Relaxed point defects in BaLa2Cu2O7 (I4/mmm)

Each is one defect in a periodic cell, named by the atoms that it adds and removes. Nearby atoms may have rearranged, and its site needn't be the most stable one. Unless it was free, the lattice is the bulk crystal's, which may come from another functional.

One O vacancy (Ba8Cu16La16O55), relaxed in r2SCAN:
95
Lattice="-7.7996 7.7996 0 1.9501 -5.8495 -10.2251 -11.6986 -3.899 0" pbc="T T T"
Ba -3.913 -3.913 -10.219
Cu -9.744 -5.869 -8.239
Cu -5.849 -5.849 -8.215
Cu -1.934 -5.849 -8.237
Cu -1.955 -1.955 -8.217
Cu -13.669 -1.945 -8.239
Cu -9.743 -1.944 -8.217
Cu -5.849 -1.934 -8.237
Cu -5.851 1.949 -8.166
O -9.747 -7.851 -8.146
O -11.697 -5.876 -8.096
O -7.798 -5.859 -8.086
O -3.896 -5.848 -8.074
O -13.675 -3.897 -8.096
O -9.732 -3.902 -8.088
O -5.848 -3.896 -8.074
O -1.944 -3.907 -8.088
O -15.651 -1.948 -8.146
O -11.702 -1.932 -8.088
O -7.791 -1.939 -8.085
O -3.907 -1.944 -8.088
O -13.659 0.002 -8.086
O -9.738 0.009 -8.085
O -5.85 0.048 -8.14
O -7.752 1.95 -8.14
La -11.706 -3.907 -6.589
La -7.801 -3.9 -6.547
La -3.89 -3.89 -6.542
La 0.017 -3.913 -6.532
La -15.613 -0.014 -6.528
La -11.699 -0.001 -6.547
La -7.788 0.012 -6.527
La -3.913 0.017 -6.532
O -9.733 -5.919 -6.09
O -1.971 -1.971 -6.095
O -13.718 -1.934 -6.09
O -9.725 -1.926 -6.092
O -5.848 -1.901 -6.069
O -13.651 1.949 -6.071
O -9.7 1.952 -6.069
O -5.849 1.951 -5.92
O -11.7 -3.9 -4.303
O -7.848 -3.901 -4.157
O -3.897 -3.897 -4.154
O -11.7 -0.048 -4.157
O -15.577 0.022 -4.13
O -7.823 -0.023 -4.133
O -3.829 -0.016 -4.135
O -7.815 3.97 -4.135
La -13.635 -1.966 -3.693
La -9.759 -1.96 -3.699
La -5.849 -1.948 -3.678
La -1.935 -1.935 -3.697
La -13.659 1.941 -3.683
La -17.565 1.964 -3.693
La -9.747 1.951 -3.678
La -5.841 1.958 -3.635
O -11.7 1.947 -2.151
O -13.653 3.899 -2.151
Cu -11.696 -3.897 -2.063
O -9.794 -3.898 -2.086
O -11.698 -1.995 -2.086
O -7.81 -1.958 -2.14
O -3.889 -1.951 -2.139
O -13.641 -0.005 -2.137
O -9.757 -0.01 -2.14
O -5.846 -0.017 -2.137
O -1.897 -0.001 -2.077
O -3.872 1.948 -2.128
O -15.604 1.959 -2.137
O -7.817 1.954 -2.137
O -9.751 3.91 -2.139
O -5.851 3.928 -2.128
O -7.801 5.902 -2.077
Cu -15.593 0.007 -2.008
Cu -11.698 -0.014 -1.987
Cu -7.804 -0.005 -2.008
Cu -3.879 -0.004 -1.986
Cu -15.613 3.901 -1.987
Cu -11.7 3.9 -2.01
Cu -7.804 3.92 -1.986
Ba -9.702 -1.902 -0.001
Ba -5.849 -1.949 0
O -11.7 -0.01 0.001
O -7.811 -0.011 -0.001
O -3.889 0.001 0
Ba -13.635 1.964 -0.005
Ba -9.749 1.95 0
Ba -2.002 2.001 0
O -15.609 3.9 0.001
O -11.688 3.911 0.001
O -7.799 3.91 0
O -3.9 3.9 0
Ba -9.797 5.803 0
Ba -5.798 5.798 0
